Relaxed crystal structures

Hg3ZnTeS3 (R3m), relaxed in r2SCAN:
{"group": "R3m", "cell": {"a": 8.351, "c": 10.503}, "sites": [["Zn", "3a", 0, 0, 0.982], ["Te", "3a", 0, 0, 0.2352], ["Hg", "9b", 0.1686, 0.8314, 0.3571], ["S", "9b", 0.8422, 0.1578, 0.9305]]}

ZnIn2SnN4 (Pmn21), relaxed in r2SCAN:
{"group": "Pmn2_1", "cell": {"a": 6.915, "b": 5.999, "c": 5.598}, "sites": [["In", "4b", 0.2504, 0.3308, 0], ["Zn", "2a", 0, 0.8353, 0.0001], ["Sn", "2a", 0, 0.1622, 0.5007], ["N", "4b", 0.2501, 0.324, 0.388], ["N", "2a", 0, 0.8425, 0.3668], ["N", "2a", 0, 0.1568, 0.8709]]}

CdZnSn2N4 (Pmn21), relaxed in r2SCAN:
{"group": "Pmn2_1", "cell": {"a": 6.847, "b": 6.024, "c": 5.611}, "sites": [["Sn", "4b", 0.2491, 0.335, 0], ["Zn", "2a", 0, 0.8271, -0.0014], ["Cd", "2a", 0, 0.1596, 0.4984], ["N", "4b", 0.2664, 0.3446, 0.3681], ["N", "2a", 0, 0.8096, 0.364], ["N", "2a", 0, 0.1561, 0.9054]]}

CdZn3Sn4N8 (P-4), relaxed in r2SCAN:
{"group": "P-4", "cell": {"a": 4.82, "c": 9.635}, "sites": [["Cd", "1a", 0, 0, 0], ["Zn", "1d", 0.5, 0.5, 0.5], ["Zn", "2g", 0, 0.5, 0.2563], ["Sn", "1b", 0, 0, 0.5], ["Sn", "1c", 0.5, 0.5, 0], ["Sn", "2g", 0, 0.5, 0.7445], ["N", "4h", 0.2632, 0.2661, 0.1355], ["N", "4h", 0.2505, 0.2489, 0.6222]]}

ZnIn2GeN4 (P-4), relaxed in r2SCAN:
{"group": "P-4", "cell": {"a": 4.769, "c": 23.506}, "sites": [["Zn", "1a", 0, 0, 0], ["Ge", "1c", 0.5, 0.5, 0], ["Zn", "2g", 0, 0.5, 0.0869], ["Ge", "2g", 0, 0.5, 0.912], ["Zn", "2f", 0.5, 0.5, 0.1743], ["Ge", "2e", 0, 0, 0.1756], ["In", "2g", 0, 0.5, 0.2761], ["In", "2g", 0, 0.5, 0.7257], ["In", "2e", 0, 0, 0.387], ["In", "2f", 0.5, 0.5, 0.3882], ["In", "2g", 0, 0.5, 0.5001], ["N", "4h", 0.2867, 0.2491, 0.0438], ["N", "4h", 0.2463, 0.7829, 0.1311], ["N", "4h", 0.2299, 0.238, 0.2191], ["N", "4h", 0.2546, 0.7493, 0.3314], ["N", "4h", 0.2485, 0.2493, 0.4438]]}
